Relaxed crystal structures

Ag6MoSiO8 (I41/amd), relaxed in r2SCAN:
{"group": "I4_1/amd", "origin": 2, "cell": {"a": 7.041, "c": 18.354}, "sites": [["Ag", "8e", 0, 0.25, 0.1382], ["Ag", "16f", 0.2977, 0, 0], ["Mo", "4a", 0, 0.75, 0.125], ["Si", "4b", 0, 0.25, 0.375], ["O", "16h", 0, 0.041, 0.9284], ["O", "16h", 0, 0.0594, 0.3231]]}

Ag2SiO3 (P21/c), relaxed in r2SCAN:
{"group": "P2_1/c", "cell": {"a": 7.052, "b": 10.487, "c": 13.69, "beta": 105.54}, "sites": [["Ag", "4e", 0.2698, 0.8698, 0.024], ["Ag", "4e", 0.2614, 0.5243, 0.0035], ["Ag", "4e", 0.5698, -0.0005, 0.1729], ["Ag", "4e", 0.0797, 0.9757, 0.1712], ["Ag", "4e", 0.5733, 0.3637, 0.1395], ["Ag", "4e", 0.1034, 0.6287, 0.2027], ["Si", "4e", 0.7384, 0.8173, -0.0029], ["Si", "4e", 0.6109, 0.6832, 0.1641], ["Si", "4e", 0.0935, 0.3165, 0.1589], ["O", "4e", 0.8022, 0.9502, 0.0565], ["O", "4e", 0.0851, 0.4599, 0.116], ["O", "4e", 0.3795, 0.7033, 0.1128], ["O", "4e", 0.4794, 0.1783, 0.0792], ["O", "4e", 0.7425, 0.7017, 0.0809], ["O", "4e", 0.0977, 0.2206, 0.0637], ["O", "4e", 0.0893, 0.7838, 0.2971], ["O", "4e", 0.6562, 0.5432, 0.2147], ["O", "4e", 0.6948, 0.7942, 0.2518]]}

KAg5Si3O9 (P212121), relaxed in r2SCAN:
{"group": "P2_12_12_1", "cell": {"a": 12.509, "b": 7.834, "c": 10.604}, "sites": [["Ag", "4a", -0.0216, 0.9173, 0.2636], ["Ag", "4a", 0.0185, 0.8945, 0.6196], ["Ag", "4a", 0.1297, 0.7005, 0.1359], ["K", "4a", 0.1864, 0.6442, 0.795], ["Ag", "4a", 0.153, 0.1053, 0.4204], ["Ag", "4a", 0.1307, 0.1711, 0.7484], ["Si", "4a", 0.9972, 0.9316, 0.9444], ["Si", "4a", 0.1807, 0.1121, 0.0886], ["Si", "4a", 0.1619, 0.6745, 0.4352], ["O", "4a", 0.1217, 0.1584, 0.2199], ["O", "4a", 0.0352, 0.4586, 0.701], ["O", "4a", 0.033, 0.7389, 0.9768], ["O", "4a", 0.0715, 0.8202, 0.4409], ["O", "4a", 0.0937, 0.0694, 0.9756], ["O", "4a", 0.108, 0.4864, 0.4693], ["O", "4a", 0.2187, 0.6526, 0.2998], ["O", "4a", 0.2615, 0.952, 0.0976], ["O", "4a", 0.2548, 0.713, 0.5426]]}

NaAg5Si3O9 (P212121), relaxed in r2SCAN:
{"group": "P2_12_12_1", "cell": {"a": 12.647, "b": 7.324, "c": 10.584}, "sites": [["Ag", "4a", 0.9924, 0.9175, 0.2493], ["Ag", "4a", 0.0202, 0.9209, 0.6035], ["Ag", "4a", 0.1421, 0.6682, 0.1234], ["Na", "4a", 0.1721, 0.6345, 0.7696], ["Ag", "4a", 0.1787, 0.1174, 0.4056], ["Ag", "4a", 0.1391, 0.1921, 0.7438], ["Si", "4a", 1.0149, 0.9334, 0.9336], ["Si", "4a", 0.1882, 0.1302, 0.0845], ["Si", "4a", 0.1558, 0.649, 0.431], ["O", "4a", 0.1308, 0.1739, 0.2166], ["O", "4a", 0.0295, 0.474, 0.706], ["O", "4a", 0.0674, 0.7347, 0.949], ["O", "4a", 0.078, 0.8219, 0.4261], ["O", "4a", 0.1017, 0.0957, 0.9697], ["O", "4a", 0.0868, 0.4629, 0.4686], ["O", "4a", 0.2165, 0.6042, 0.3007], ["O", "4a", 0.2645, 0.9537, 0.091], ["O", "4a", 0.2437, 0.6834, 0.5454]]}

Ag6GeSi2O9 (P212121), relaxed in r2SCAN:
{"group": "P2_12_12_1", "cell": {"a": 13.273, "b": 6.912, "c": 10.699}, "sites": [["Ag", "4a", 0.002, 0.8963, 0.2567], ["Ag", "4a", 0.0367, 0.8874, 0.6127], ["Ag", "4a", 0.141, 0.6406, 0.1302], ["Ag", "4a", 0.1589, 0.6592, 0.7774], ["Ag", "4a", 0.1913, 0.1184, 0.3853], ["Ag", "4a", 0.1645, 0.1316, 0.7473], ["Ge", "4a", 0.997, 0.9019, 0.9334], ["Si", "4a", 0.1712, 0.1237, 0.0719], ["Si", "4a", 0.1744, 0.6374, 0.4329], ["O", "4a", 0.1143, 0.1531, 0.2047], ["O", "4a", 0.0462, 0.4141, 0.7193], ["O", "4a", 0.0511, 0.6808, 0.9677], ["O", "4a", 0.0993, 0.8196, 0.4352], ["O", "4a", 0.0855, 0.0953, 0.9589], ["O", "4a", 0.1123, 0.439, 0.4732], ["O", "4a", 0.2257, 0.5961, 0.2987], ["O", "4a", 0.2445, 0.9372, 0.0707], ["O", "4a", 0.267, 0.6759, 0.5351]]}

NaAg5Si3O9 (P21/c), relaxed in r2SCAN:
{"group": "P2_1/c", "cell": {"a": 7.508, "b": 10.449, "c": 13.339, "beta": 108.26}, "sites": [["Ag", "4e", 0.2775, 0.8607, 0.0143], ["Na", "4e", 0.2103, 0.5188, -0.0112], ["Ag", "4e", 0.5539, 0.9772, 0.188], ["Ag", "4e", 0.0948, 0.9658, 0.1699], ["Ag", "4e", 0.5833, 0.3368, 0.1602], ["Ag", "4e", 0.106, 0.6161, 0.2105], ["Si", "4e", 0.7403, 0.8305, 0.9836], ["Si", "4e", 0.6149, 0.6722, 0.1398], ["Si", "4e", 0.1037, 0.3067, 0.1688], ["O", "4e", 0.8101, 0.9559, 0.0553], ["O", "4e", 0.107, 0.4488, 0.1231], ["O", "4e", 0.3928, 0.685, 0.0861], ["O", "4e", 0.4651, 0.1537, 0.1023], ["O", "4e", 0.7323, 0.7031, 0.0558], ["O", "4e", 0.1023, 0.2049, 0.0744], ["O", "4e", 0.0753, 0.7795, 0.2933], ["O", "4e", 0.6816, 0.5304, 0.1828], ["O", "4e", 0.6955, 0.7809, 0.2346]]}

Ag2SiO3 (P21/c), relaxed in r2SCAN:
{"group": "P2_1/c", "cell": {"a": 10.582, "b": 6.898, "c": 8.838, "beta": 91.54}, "sites": [["Ag", "4e", 0.872, 0.2585, 0.0422], ["Ag", "4e", 0.5294, 0.2645, 0.0114], ["Ag", "4e", 0.0088, 0.511, 0.2467], ["Ag", "4e", 0.3699, 0.5015, 0.2039], ["Si", "4e", 0.8138, 0.7338, 1.0112], ["Si", "4e", 0.6846, 0.5212, 0.2654], ["O", "4e", 0.9529, 0.765, 0.0902], ["O", "4e", 0.4581, 0.0281, 0.1741], ["O", "4e", 0.7172, 0.3156, 0.1911], ["O", "4e", 0.1916, 0.451, 0.0993], ["O", "4e", 0.708, 0.7016, 0.144], ["O", "4e", 0.2234, 0.0665, 0.083]]}

Ag2SiO3 (P21/c), relaxed in r2SCAN:
{"group": "P2_1/c", "cell": {"a": 7.12, "b": 10.64, "c": 5.252, "beta": 126.3}, "sites": [["Ag", "4e", 0.3137, 0.8645, 0.0866], ["Ag", "4e", 0.2546, 0.51, 0.0021], ["Si", "4e", 0.7548, 0.8222, -0.0068], ["O", "4e", 0.855, 0.9603, 0.1367], ["O", "4e", 0.5254, 0.1834, 0.2323], ["O", "4e", 0.8586, 0.724, 0.296]]}
